Relaxed structures from a DFT study of interstitial H in amorphous In-Ga oxide (In:Ga = 3:1)

They can include metastable forms and reference structures, such as a clean host or a free molecule. Learned potentials proposed many of the starting structures, and made any amorphous part.

A periodic cell (Ga18HIn54O108, charge +1), relaxed in r2SCAN:
181
Lattice="13.3473 0 0 0 13.3473 0 0 0 13.3473" pbc="T T T"
In 10.178 4.528 0.127
In 8.467 12.282 0.065
O 10.383 0.318 0.243
O 3.645 4.833 0.27
In 7.934 7.077 0.34
Ga 5.533 5.147 0.487
O 7.238 0.518 0.703
O 4.265 0.601 0.675
In 3.804 2.688 0.813
In 10.383 9.897 0.79
O 1.901 1.626 0.862
O 5.843 3.372 0.868
In 0.336 10.913 0.898
In 1.902 5.821 1.145
In 3.066 9.093 1.236
O 6.978 11.085 1.159
O 9.413 6.065 1.319
O 0.002 6.836 1.333
O 11.588 3.899 1.484
O 6.281 6.464 1.534
In 0.131 2.544 1.567
O 8.944 8.658 1.742
In 2.59 13.134 1.697
In 7.48 2.302 1.801
O 9.577 11.65 1.814
O 5.063 9.284 1.984
O 3.243 11.14 2.025
O 11.965 10.058 2.141
O 3.123 7.151 2.243
Ga 10.45 13.332 2.225
O 1.257 9.417 2.255
O 11.89 1.307 2.411
O 1.051 4.399 2.467
O 0.762 12.252 2.509
O 9.149 1.189 2.768
Ga 9.582 7.206 2.79
O 3.674 3.018 2.933
In 12.474 5.338 2.865
In 12.954 8.287 2.941
In 8.049 10.361 2.855
O 8.464 3.843 2.952
In 5.091 11.245 3.031
In 5.54 7.536 3.131
In 10.377 2.8 3.244
O 11.306 7.068 3.271
O 1.056 1.828 3.444
O 3.96 13.295 3.478
O 6.389 1.683 3.619
O 11.354 12.485 3.728
Ga 4.58 1.693 3.756
In 1.83 10.83 3.795
In 13.145 0.296 3.897
O 6.847 8.987 3.942
Ga 11.428 10.689 3.924
O 6.867 11.802 3.861
Ga 7.597 5.115 3.968
O 5.815 5.592 4.119
O 8.418 6.786 4.113
O 11.854 3.853 4.197
In 2.441 7.071 4.209
O 9.699 10.026 4.229
In 2.027 3.437 4.262
O 0.406 6.637 4.264
O 12.856 9.702 4.61
O 3.825 10.905 4.773
In 7.104 0.213 4.932
O 4.301 7.719 4.93
O 2.025 9.05 5.063
O 1.471 12.503 5.125
O 2.784 5.228 5.202
O 3.849 1.768 5.537
O 10.09 2.148 5.566
In 3.56 12.893 5.638
O 7.978 4.572 5.68
In 7.512 8.173 5.697
Ga 3.94 9.363 5.794
Ga 9.317 10.953 5.776
O 12.467 0.81 5.855
O 8.748 12.686 5.873
In 4.769 5.677 5.957
Ga 8.568 2.95 6.148
In 12.015 3.037 6.134
O 0.746 3.558 6.106
Ga 0.516 9.186 6.139
In 0.344 5.715 6.23
O 11.028 11.281 6.319
O 5.553 12.868 6.328
O 7.183 1.764 6.485
O 5.702 9.527 6.53
In 10.601 0.149 6.605
O 11.665 5.327 6.571
O 6.325 6.883 6.876
O 8.275 9.922 6.862
In 0.458 12.7 6.932
O 0.385 7.656 7.121
In 5.04 2.195 7.177
O 8.986 7.121 7.181
O 0.378 10.561 7.33
In 6.456 11.281 7.435
O 5.511 4.244 7.458
Ga 10.734 6.549 7.5
In 7.688 5.412 7.611
O 3.274 9.258 7.555
O 3.874 6.446 7.827
O 2.649 12.374 7.768
O 8.721 3.516 7.939
O 0.957 1.087 8.057
O 11.229 8.293 8.13
O 0.933 5.219 8.211
In 5.149 8.284 8.213
In 11.796 10.628 8.183
O 12.101 12.723 8.236
O 11.885 2.653 8.261
In 1.302 3.179 8.283
O 9.654 0.685 8.442
In 7.787 1.521 8.627
O 3.226 2.21 8.604
In 8.984 8.831 8.591
Ga 3.141 10.748 8.621
Ga 2.333 6.215 8.793
O 5.782 1.364 8.932
O 4.947 11.034 8.945
O 7.355 12.415 9.023
Ga 2.41 0.407 9.067
O 10.413 5.603 9.132
In 13.098 7.959 9.183
O 6.985 8.81 9.169
In 10.358 3.522 9.337
In 5.032 5.253 9.37
O 10.011 10.649 9.362
In 12.627 0.972 9.479
O 7.166 5.747 9.645
O 1.677 7.584 9.776
O 3.013 4.88 9.936
In 9.342 12.531 9.902
O 12.678 9.908 10.089
O 4.73 7.438 10.212
In 5.56 12.523 10.245
O 0.49 2.646 10.296
O 2.476 10.281 10.258
O 8.638 2.693 10.387
O 0.943 13.126 10.419
O 3.603 0.175 10.478
In 4.484 2.167 10.456
O 9.502 8.109 10.51
Ga 10.46 6.551 10.725
O 5.599 3.837 10.781
In 6.811 7.535 10.8
O 11.104 0.377 10.886
O 12.288 6.909 10.878
In 2.932 8.362 11.222
In 10.817 9.686 11.174
In 0.874 11.117 11.285
In 7.58 4.261 11.371
O 8.386 0.029 11.532
H 6.959 0.915 11.501
O 5.97 0.969 11.583
O 11.097 3.352 11.568
Ga 12.9 3.064 11.826
In 2.337 4.585 11.825
O 9.368 5.642 11.892
O 3.081 2.559 11.99
In 9.584 1.692 12.051
In 1.819 0.809 12.16
O 5.705 11.749 12.215
O 6.626 5.809 12.425
O 9.58 10.802 12.409
O 1.879 6.674 12.466
O 7.236 8.592 12.494
Ga 11.871 13.28 12.547
O 12.434 11.55 12.62
In 13.254 7.615 12.674
O 1.074 9.43 12.729
O 13.032 1.392 12.755
O 4.05 8.973 12.792
O 0.593 4.111 12.914
O 11.408 8.603 12.876
O 1.718 12.251 13.094
O 8.601 3.149 13.226
Ga 5.719 13.332 13.205
In 5.838 9.905 13.281

A periodic cell (Ga18HIn54O108, charge +1), relaxed in HSE06:
181
Lattice="13.3473 0 0 0 13.3473 0 0 0 13.3473" pbc="T T T"
In 10.156 4.53 0.127
In 8.504 12.292 0.067
O 10.403 0.335 0.223
O 3.638 4.814 0.287
In 7.897 7.073 0.35
Ga 5.53 5.132 0.504
O 7.241 0.498 0.714
O 4.282 0.609 0.704
In 3.802 2.68 0.846
In 10.374 9.89 0.776
O 1.906 1.624 0.887
O 5.835 3.364 0.91
In 0.343 10.926 0.899
In 1.897 5.843 1.132
O 7.084 11.017 1.085
O 9.367 6.057 1.313
O 0.009 6.852 1.324
In 3.075 9.099 1.267
O 11.58 3.923 1.474
O 6.23 6.495 1.52
In 0.134 2.549 1.566
O 8.956 8.653 1.739
In 2.608 13.118 1.689
In 7.471 2.275 1.824
O 9.615 11.66 1.804
O 5.074 9.303 2.006
O 11.971 10.048 2.107
O 3.244 11.132 2.053
Ga 10.474 -0.001 2.207
O 3.089 7.165 2.248
O 1.255 9.435 2.259
O 11.907 1.322 2.399
O 1.045 4.416 2.441
O 0.781 12.261 2.509
O 9.181 1.217 2.724
Ga 9.584 7.199 2.776
In 8.051 10.367 2.839
In 12.474 5.339 2.86
In 12.959 8.288 2.929
O 3.666 2.987 2.967
O 8.447 3.829 2.964
In 5.058 11.232 3.09
In 10.379 2.816 3.225
O 11.315 7.064 3.223
In 5.558 7.553 3.15
O 1.013 1.879 3.463
O 3.935 13.277 3.502
O 6.381 1.635 3.63
O 11.392 12.487 3.694
Ga 4.574 1.662 3.784
In 1.82 10.839 3.803
O 6.852 11.819 3.787
In 13.155 0.308 3.891
Ga 11.42 10.693 3.859
Ga 7.61 5.12 3.98
O 6.875 8.983 3.953
O 5.836 5.624 4.127
O 8.442 6.783 4.116
In 2.007 3.478 4.236
O 11.822 3.877 4.195
In 2.43 7.073 4.211
O 9.699 10.061 4.215
O 0.404 6.626 4.273
O 12.815 9.689 4.594
O 3.8 10.891 4.801
O 4.282 7.725 4.919
In 7.075 0.178 4.96
O 1.994 9.05 5.06
O 1.471 12.505 5.133
O 2.812 5.229 5.171
O 3.897 1.706 5.58
O 10.088 2.158 5.571
O 7.969 4.571 5.689
In 7.519 8.171 5.706
In 3.562 12.873 5.669
O 12.453 0.806 5.843
Ga 3.918 9.347 5.812
Ga 9.32 10.959 5.774
O 8.767 12.695 5.808
In 4.773 5.69 5.951
Ga 8.563 2.95 6.144
In 12.012 3.035 6.12
O 0.731 3.577 6.093
Ga 0.475 9.188 6.125
In 0.321 5.727 6.247
O 5.567 12.777 6.322
O 10.998 11.312 6.364
O 7.182 1.766 6.484
O 5.684 9.504 6.545
In 10.588 0.16 6.605
O 11.663 5.335 6.594
O 6.332 6.88 6.864
O 8.276 9.915 6.85
In 0.447 12.712 6.923
O 0.359 7.666 7.125
In 5.054 2.218 7.195
O 8.988 7.121 7.197
O 0.343 10.571 7.305
O 5.499 4.255 7.446
Ga 10.738 6.564 7.518
In 6.431 11.231 7.479
In 7.688 5.425 7.607
O 3.261 9.241 7.563
O 3.894 6.441 7.842
O 2.643 12.361 7.777
O 8.724 3.535 7.936
O 0.971 1.09 8.047
O 11.228 8.301 8.14
O 11.823 2.621 8.233
O 1.003 5.204 8.18
In 5.142 8.27 8.219
In 11.79 10.666 8.198
O 12.118 12.747 8.238
In 1.331 3.171 8.259
O 9.58 0.622 8.42
In 7.801 1.599 8.633
O 3.235 2.213 8.622
In 8.989 8.839 8.593
Ga 3.117 10.728 8.627
Ga 2.353 6.226 8.817
O 5.817 1.391 8.92
O 4.916 10.978 8.97
Ga 2.415 0.404 9.07
O 10.432 5.615 9.145
O 7.305 12.31 9.083
In 13.104 7.999 9.187
O 6.991 8.779 9.155
In 10.374 3.553 9.338
In 5.038 5.226 9.366
O 10.007 10.657 9.366
In 12.633 0.991 9.467
O 7.146 5.745 9.64
O 1.675 7.593 9.781
In 9.284 12.513 9.895
O 3.039 4.916 9.975
O 12.671 9.934 10.084
O 0.457 2.677 10.246
O 4.722 7.457 10.218
O 2.447 10.272 10.264
In 5.534 12.447 10.282
O 3.639 0.155 10.443
O 8.663 2.716 10.376
O 0.97 13.155 10.432
In 4.515 2.127 10.467
O 9.519 8.121 10.501
Ga 10.473 6.568 10.732
O 5.622 3.804 10.757
In 6.79 7.525 10.787
O 11.111 0.404 10.868
O 12.297 6.946 10.877
In 2.93 8.366 11.235
In 10.821 9.687 11.164
In 0.881 11.138 11.297
In 7.588 4.256 11.375
O 8.401 0.037 11.538
H 6.981 0.835 11.495
O 5.992 0.913 11.573
O 11.106 3.358 11.556
Ga 12.907 3.077 11.801
In 2.363 4.57 11.841
O 9.385 5.638 11.883
In 9.601 1.701 12.03
O 3.093 2.533 11.988
In 1.81 0.819 12.186
O 5.646 11.731 12.256
O 6.629 5.772 12.443
O 9.62 10.821 12.4
O 1.88 6.679 12.47
O 7.198 8.556 12.485
Ga 11.88 13.304 12.519
O 12.481 11.594 12.617
O 13.051 1.41 12.735
In 13.257 7.638 12.674
O 1.053 9.452 12.731
O 4.027 8.989 12.817
O 0.613 4.105 12.885
O 11.413 8.619 12.863
O 1.748 12.265 13.104
O 8.605 3.146 13.199
Ga 5.722 13.327 13.216
In 5.835 9.893 13.292

A periodic cell (Ga18HIn54O108, charge -1), relaxed in r2SCAN:
181
Lattice="13.3473 0 0 0 13.3473 0 0 0 13.3473" pbc="T T T"
In 10.166 4.415 0.008
In 8.518 12.144 0.119
O 10.281 0.219 0.322
O 3.652 4.862 0.253
In 7.954 7.092 0.294
Ga 5.539 5.186 0.475
O 7.311 0.575 0.623
In 3.833 2.706 0.78
In 10.454 9.826 0.841
O 1.891 1.59 0.874
O 5.853 3.425 0.928
In 0.368 11.084 0.93
O 4.359 0.654 0.977
In 1.914 5.801 1.163
O 9.409 6.009 1.248
In 2.961 9.152 1.152
O 6.977 11.047 1.171
O 0.037 6.85 1.346
In 0.117 2.551 1.509
O 11.551 3.905 1.466
O 6.279 6.521 1.519
O 8.947 8.613 1.738
In 7.491 2.357 1.883
O 9.584 11.57 1.894
O 4.923 9.342 1.966
O 3.093 7.197 2.216
O 12.009 10.101 2.172
O 3.272 11.456 2.207
Ga 10.444 13.328 2.219
In 2.642 0.191 2.276
O 1.286 9.526 2.3
O 11.928 1.344 2.443
O 1.022 4.372 2.479
O 0.77 12.356 2.571
Ga 9.559 7.122 2.74
O 9.171 1.223 2.771
O 3.627 3.113 2.837
In 12.464 5.356 2.836
In 12.959 8.32 2.926
In 8.075 10.327 2.863
O 8.498 3.897 2.977
In 5.458 7.548 3.098
In 5.133 11.183 3.071
In 10.403 2.827 3.241
O 11.289 7.079 3.203
O 1.242 1.723 3.452
O 6.478 1.783 3.677
O 11.342 12.511 3.742
In 1.869 10.901 3.831
O 6.9 11.855 3.779
In 13.128 0.343 3.945
O 4.004 0.394 3.941
Ga 4.719 2.146 3.926
O 6.785 9.008 3.902
Ga 7.557 5.124 3.984
Ga 11.419 10.71 3.953
O 5.766 5.587 4.084
O 8.395 6.787 4.099
O 11.905 3.855 4.186
O 0.376 6.711 4.222
In 2.414 7.186 4.194
In 2.059 3.479 4.286
O 9.702 10.006 4.255
O 12.816 9.68 4.63
O 3.875 10.943 4.835
O 4.285 7.773 4.889
In 7.054 0.191 4.971
O 2.026 9.127 5.109
O 2.597 5.382 5.234
O 1.493 12.489 5.188
O 4.228 3.144 5.451
O 10.096 2.189 5.56
O 7.912 4.539 5.682
In 7.455 8.15 5.665
Ga 3.955 9.376 5.821
Ga 9.312 10.969 5.777
O 8.791 12.715 5.823
In 3.641 12.823 5.849
O 12.488 0.849 5.882
In 4.707 5.397 5.925
O 0.754 3.528 6.105
Ga 0.483 9.188 6.14
Ga 8.543 2.93 6.157
In 11.999 3.092 6.169
In 0.42 5.714 6.186
O 11.029 11.28 6.313
O 5.689 12.68 6.364
O 7.139 1.759 6.486
O 11.711 5.331 6.537
O 5.735 9.475 6.534
In 10.623 0.171 6.579
H 3.504 1.074 6.668
O 6.277 6.795 6.783
O 8.297 9.893 6.842
In 0.499 12.677 6.982
O 0.407 7.646 7.107
O 8.966 7.064 7.172
In 4.869 2.286 7.277
O 0.343 10.53 7.357
Ga 10.716 6.475 7.504
In 7.638 5.367 7.622
O 3.35 9.279 7.611
In 6.511 11.171 7.561
O 5.605 4.258 7.655
O 3.839 6.362 7.782
O 8.736 3.501 7.948
O 2.609 12.285 7.921
O 0.993 1.069 8.085
In 5.152 8.145 8.127
O 11.219 8.239 8.107
O 0.897 5.212 8.21
In 11.781 10.63 8.193
O 12.101 12.722 8.216
O 11.925 2.666 8.299
In 1.228 3.17 8.33
O 9.68 0.775 8.402
In 7.726 1.451 8.554
In 9.011 8.782 8.555
O 3.169 2.309 8.788
Ga 2.305 6.201 8.773
Ga 3.236 10.728 8.757
O 5.725 1.356 8.96
O 7.442 12.494 8.98
O 10.391 5.523 9.118
O 6.98 8.829 9.086
O 5.018 11.11 9.082
Ga 2.425 0.402 9.151
In 13.086 7.946 9.159
In 10.327 3.399 9.427
In 4.996 5.27 9.446
O 10.007 10.621 9.356
In 12.66 0.943 9.508
O 7.149 5.831 9.647
O 1.665 7.583 9.748
In 9.478 12.588 9.85
O 2.982 4.946 9.99
O 12.664 9.885 10.115
O 4.729 7.444 10.174
O 0.496 2.652 10.335
O 2.463 10.223 10.323
In 5.701 12.655 10.323
O 8.476 2.661 10.393
O 0.96 13.129 10.439
O 3.623 0.174 10.549
O 9.496 8.066 10.481
In 4.511 2.164 10.566
Ga 10.466 6.492 10.692
O 11.152 0.249 10.798
In 6.799 7.632 10.777
O 5.563 3.893 10.885
O 12.28 6.906 10.854
In 2.918 8.313 11.217
In 10.8 9.631 11.185
In 7.571 4.418 11.288
In 0.843 11.1 11.317
O 11.155 3.631 11.493
O 8.341 12.948 11.517
O 5.986 1.073 11.697
Ga 12.858 3.083 11.827
In 2.299 4.544 11.841
O 9.305 5.68 11.875
In 8.105 1.516 12.144
O 3.058 2.539 12.059
In 1.811 0.72 12.249
O 5.589 11.801 12.287
O 6.579 5.899 12.408
Ga 11.696 0 12.541
O 1.858 6.644 12.457
O 7.213 8.646 12.489
O 9.581 10.623 12.495
In 13.263 7.598 12.673
O 12.396 11.613 12.678
O 12.95 1.415 12.766
O 4.055 8.916 12.783
O 1.099 9.393 12.824
O 11.418 8.528 12.884
O 0.584 4.076 12.971
O 1.741 12.125 13.001
Ga 5.648 0.038 13.248
O 8.427 3.244 13.229
In 5.787 9.94 13.275

A periodic cell (Ga18HIn54O108, charge -1), relaxed in HSE06:
181
Lattice="13.3473 0 0 0 13.3473 0 0 0 13.3473" pbc="T T T"
In 10.146 4.412 0
In 8.545 12.148 0.122
O 10.326 0.187 0.331
O 3.641 4.845 0.266
In 7.906 7.09 0.315
Ga 5.531 5.169 0.487
O 7.311 0.572 0.62
In 3.829 2.697 0.796
In 10.441 9.805 0.829
O 1.889 1.593 0.893
In 0.393 11.092 0.924
O 4.354 0.656 0.974
O 5.843 3.415 0.95
O 7.021 11.012 1.132
In 1.896 5.798 1.156
O 9.368 6.008 1.234
In 2.96 9.112 1.163
O 0.039 6.855 1.337
In 0.115 2.551 1.512
O 11.537 3.919 1.455
O 6.228 6.533 1.517
O 8.944 8.608 1.738
In 7.488 2.345 1.894
O 9.594 11.558 1.894
O 4.912 9.342 1.977
O 12.012 10.078 2.135
O 3.052 7.188 2.219
O 3.279 11.48 2.246
Ga 10.463 13.331 2.214
In 2.649 0.201 2.295
O 1.293 9.541 2.293
O 11.943 1.363 2.451
O 1.003 4.369 2.465
O 0.781 12.358 2.569
O 9.195 1.238 2.741
Ga 9.556 7.113 2.728
In 12.455 5.352 2.831
O 3.625 3.106 2.852
In 12.967 8.313 2.914
In 8.073 10.336 2.854
O 8.482 3.884 2.993
In 5.473 7.554 3.121
In 5.114 11.153 3.106
In 10.4 2.837 3.23
O 11.294 7.073 3.158
O 1.238 1.731 3.462
O 6.47 1.752 3.676
O 6.876 11.859 3.74
O 11.372 12.499 3.707
In 1.874 10.909 3.831
In 13.133 0.347 3.94
Ga 4.72 2.147 3.945
O 6.803 9.004 3.908
Ga 11.408 10.698 3.88
O 3.981 0.414 3.966
Ga 7.572 5.125 4.009
O 5.784 5.606 4.11
O 8.408 6.787 4.101
O 11.866 3.879 4.188
O 0.376 6.704 4.222
In 2.407 7.186 4.2
O 9.699 10.031 4.249
In 2.047 3.488 4.273
O 12.772 9.659 4.612
O 4.269 7.793 4.872
O 3.865 10.939 4.858
In 7.048 0.172 4.974
O 2 9.129 5.099
O 2.612 5.377 5.216
O 1.499 12.485 5.191
O 4.251 3.144 5.469
O 10.097 2.194 5.576
O 7.927 4.536 5.7
In 7.455 8.157 5.677
Ga 3.945 9.372 5.833
Ga 9.318 10.974 5.781
O 8.802 12.721 5.772
O 12.477 0.838 5.868
In 4.709 5.389 5.929
In 3.646 12.826 5.855
O 0.737 3.539 6.086
Ga 0.447 9.186 6.12
Ga 8.547 2.926 6.178
In 11.99 3.096 6.164
In 0.409 5.719 6.191
O 10.998 11.311 6.37
O 5.696 12.646 6.351
O 7.151 1.748 6.49
O 5.73 9.47 6.546
In 10.618 0.173 6.582
O 11.718 5.333 6.557
H 3.529 1.064 6.699
O 6.282 6.801 6.78
O 8.296 9.892 6.839
In 0.501 12.683 6.972
O 0.392 7.65 7.104
O 8.967 7.062 7.189
In 4.882 2.302 7.29
O 0.313 10.534 7.327
Ga 10.719 6.478 7.516
In 7.634 5.374 7.624
O 3.357 9.27 7.617
In 6.498 11.162 7.577
O 5.604 4.274 7.654
O 3.851 6.361 7.793
O 2.6 12.277 7.924
O 8.725 3.503 7.967
O 1.005 1.075 8.074
In 5.158 8.138 8.128
O 11.22 8.234 8.117
O 0.953 5.193 8.181
In 11.786 10.666 8.214
O 12.137 12.738 8.218
O 11.87 2.641 8.283
In 1.25 3.163 8.312
O 9.645 0.718 8.391
In 7.73 1.455 8.559
In 9.02 8.787 8.555
O 3.175 2.32 8.789
Ga 2.319 6.206 8.788
Ga 3.229 10.722 8.755
O 5.743 1.388 8.956
O 7.413 12.474 9.013
Ga 2.428 0.402 9.148
O 10.404 5.525 9.126
O 6.99 8.81 9.083
O 5.008 11.095 9.085
In 13.09 7.973 9.158
In 10.327 3.418 9.438
In 4.999 5.265 9.447
O 10.011 10.627 9.364
In 12.667 0.955 9.499
O 7.135 5.835 9.649
O 1.66 7.582 9.752
In 9.466 12.581 9.865
O 2.999 4.973 10.02
O 12.663 9.899 10.109
O 4.728 7.454 10.174
O 0.464 2.671 10.296
O 2.448 10.217 10.317
In 5.681 12.637 10.328
O 8.48 2.668 10.401
O 3.657 0.171 10.509
O 9.512 8.072 10.473
O 0.986 13.158 10.451
In 4.516 2.154 10.567
Ga 10.475 6.5 10.692
O 11.171 0.233 10.781
In 6.787 7.632 10.769
O 5.572 3.881 10.866
O 12.286 6.931 10.851
In 2.914 8.319 11.219
In 10.808 9.625 11.178
In 7.572 4.424 11.278
In 0.86 11.117 11.324
O 11.159 3.63 11.495
O 8.377 12.97 11.54
O 5.982 1.059 11.695
Ga 12.864 3.09 11.812
In 2.32 4.54 11.854
O 9.314 5.661 11.854
In 8.069 1.526 12.139
O 3.06 2.521 12.062
In 1.795 0.729 12.275
O 5.584 11.801 12.292
O 6.581 5.87 12.427
O 1.861 6.648 12.466
O 7.174 8.618 12.489
O 9.614 10.634 12.49
Ga 11.714 13.346 12.522
In 13.269 7.612 12.67
O 12.448 11.633 12.668
O 12.963 1.423 12.752
O 4.036 8.943 12.787
O 1.097 9.399 12.82
O 0.601 4.072 12.948
O 11.428 8.537 12.873
O 1.761 12.135 12.998
O 8.424 3.231 13.231
Ga 5.648 0.036 13.254
In 5.779 9.946 13.273

A periodic cell (Ga18HIn54O108, charge +1), relaxed in r2SCAN:
181
Lattice="13.3473 0 0 0 13.3473 0 0 0 13.3473" pbc="T T T"
In 10.218 4.465 0.032
In 5.865 9.813 0.043
In 8.539 12.131 0.184
O 10.241 0.315 0.256
O 3.644 4.843 0.3
In 7.991 6.97 0.304
O 7.404 0.637 0.504
Ga 5.525 5.14 0.522
O 4.386 0.594 0.716
O 1.893 1.597 0.849
In 3.772 2.68 0.809
O 5.818 3.351 0.887
In 10.411 9.75 0.896
In 0.289 10.951 0.877
In 1.895 5.817 1.166
In 3.051 9.086 1.245
O 6.945 11.101 1.202
O 9.473 5.993 1.325
O 0.012 6.843 1.347
O 11.587 3.871 1.474
In 0.103 2.532 1.552
O 6.325 6.433 1.562
In 2.618 13.096 1.604
O 8.904 8.591 1.79
In 7.449 2.342 1.871
O 9.593 11.595 1.923
O 5.064 9.258 2.015
O 3.266 11.127 1.999
O 1.25 9.435 2.249
O 11.98 10.066 2.195
O 3.126 7.153 2.256
Ga 10.419 13.317 2.277
O 11.85 1.276 2.405
O 1.032 4.4 2.472
O 0.779 12.263 2.487
O 9.108 1.179 2.816
In 12.456 5.336 2.844
Ga 9.576 7.131 2.804
O 3.637 3.021 2.923
In 8.043 10.318 2.914
O 8.448 3.832 3.027
In 12.969 8.287 2.965
In 5.085 11.283 3.034
In 10.371 2.796 3.25
In 5.557 7.511 3.151
O 11.309 7.072 3.27
O 0.999 1.865 3.44
O 3.915 13.284 3.462
O 6.337 1.646 3.588
Ga 4.527 1.678 3.731
In 1.826 10.843 3.782
O 11.352 12.482 3.778
In 13.148 0.291 3.889
O 6.87 11.804 3.867
Ga 7.593 5.112 4.033
O 6.839 8.968 3.987
Ga 11.426 10.686 3.993
O 8.421 6.771 4.148
O 11.827 3.873 4.201
O 5.812 5.579 4.153
In 2.442 7.081 4.224
In 1.995 3.454 4.265
O 0.408 6.644 4.273
O 9.698 9.993 4.276
O 12.87 9.7 4.639
O 3.818 10.917 4.765
In 7.103 0.23 4.932
O 4.303 7.728 4.945
O 2.036 9.066 5.077
O 1.443 12.503 5.122
O 2.785 5.233 5.203
O 3.804 1.774 5.512
O 10.082 2.172 5.585
In 3.533 12.9 5.637
O 8.006 4.598 5.745
In 7.525 8.168 5.737
O 12.462 0.835 5.849
Ga 3.94 9.382 5.801
Ga 9.312 10.95 5.803
O 8.749 12.688 5.863
In 4.75 5.708 5.977
O 0.721 3.597 6.117
Ga 8.573 2.965 6.206
In 11.995 3.07 6.154
In 0.312 5.748 6.24
Ga 0.537 9.211 6.167
O 11.032 11.267 6.316
O 5.537 12.879 6.291
O 7.158 1.797 6.461
O 5.703 9.544 6.54
In 10.598 0.164 6.569
O 11.637 5.35 6.578
O 6.313 6.896 6.913
O 8.266 9.94 6.899
In 0.429 12.718 6.932
In 4.973 2.26 7.144
O 0.407 7.68 7.145
O 8.966 7.149 7.211
O 0.373 10.588 7.351
In 6.46 11.312 7.402
O 5.483 4.277 7.46
Ga 10.706 6.544 7.54
O 3.293 9.325 7.578
In 7.689 5.43 7.66
O 3.839 6.491 7.835
O 2.636 12.422 7.751
O 0.905 1.115 8.049
O 8.682 3.508 8.019
O 11.223 8.291 8.139
O 0.885 5.261 8.233
In 5.144 8.312 8.225
In 11.791 10.626 8.198
O 12.053 12.733 8.229
O 11.9 2.717 8.302
In 1.231 3.216 8.31
O 9.668 0.785 8.39
In 7.741 1.518 8.61
O 3.176 2.272 8.591
In 8.977 8.85 8.635
Ga 3.166 10.822 8.641
Ga 2.292 6.26 8.8
O 5.708 1.408 8.868
O 4.969 11.168 8.943
O 7.4 12.547 8.895
Ga 2.366 0.468 9.037
O 10.332 5.586 9.148
In 13.071 7.961 9.205
O 6.971 8.836 9.207
In 10.334 3.477 9.442
In 4.988 5.294 9.357
O 10.014 10.655 9.389
In 12.577 0.986 9.484
O 7.13 5.773 9.666
O 1.654 7.621 9.806
In 9.422 12.594 9.804
O 2.976 4.923 9.935
O 12.66 9.918 10.112
In 5.561 12.808 10.053
O 4.703 7.485 10.225
O 0.509 2.622 10.339
O 2.468 10.341 10.259
O 0.872 13.144 10.403
O 3.52 0.222 10.452
In 4.439 2.213 10.481
O 8.573 2.611 10.47
O 9.525 8.119 10.529
Ga 10.443 6.53 10.743
O 11.026 0.42 10.85
O 5.54 3.895 10.77
In 6.773 7.551 10.826
O 12.276 6.893 10.884
In 2.922 8.437 11.222
In 10.819 9.691 11.229
In 0.834 11.161 11.277
O 5.963 1.051 11.443
In 7.525 4.283 11.351
O 11.165 3.672 11.51
O 8.332 12.892 11.53
Ga 12.89 3.175 11.815
In 2.367 4.642 11.841
H 6.833 11.82 11.821
O 9.272 5.712 11.929
O 3.044 2.595 12.018
In 1.71 0.875 12.113
O 5.892 11.762 12.111
In 8.82 1.443 12.245
O 6.563 5.807 12.434
Ga 11.733 0.053 12.53
O 1.926 6.737 12.498
O 7.24 8.549 12.543
O 9.546 10.586 12.571
O 12.387 11.668 12.627
In 13.284 7.607 12.671
O 1.047 9.477 12.72
O 12.94 1.492 12.772
O 4.037 9.096 12.791
O 0.626 4.174 12.922
O 11.462 8.573 12.905
Ga 5.797 0.228 13.038
O 1.71 12.296 13.06
O 8.515 3.228 13.259
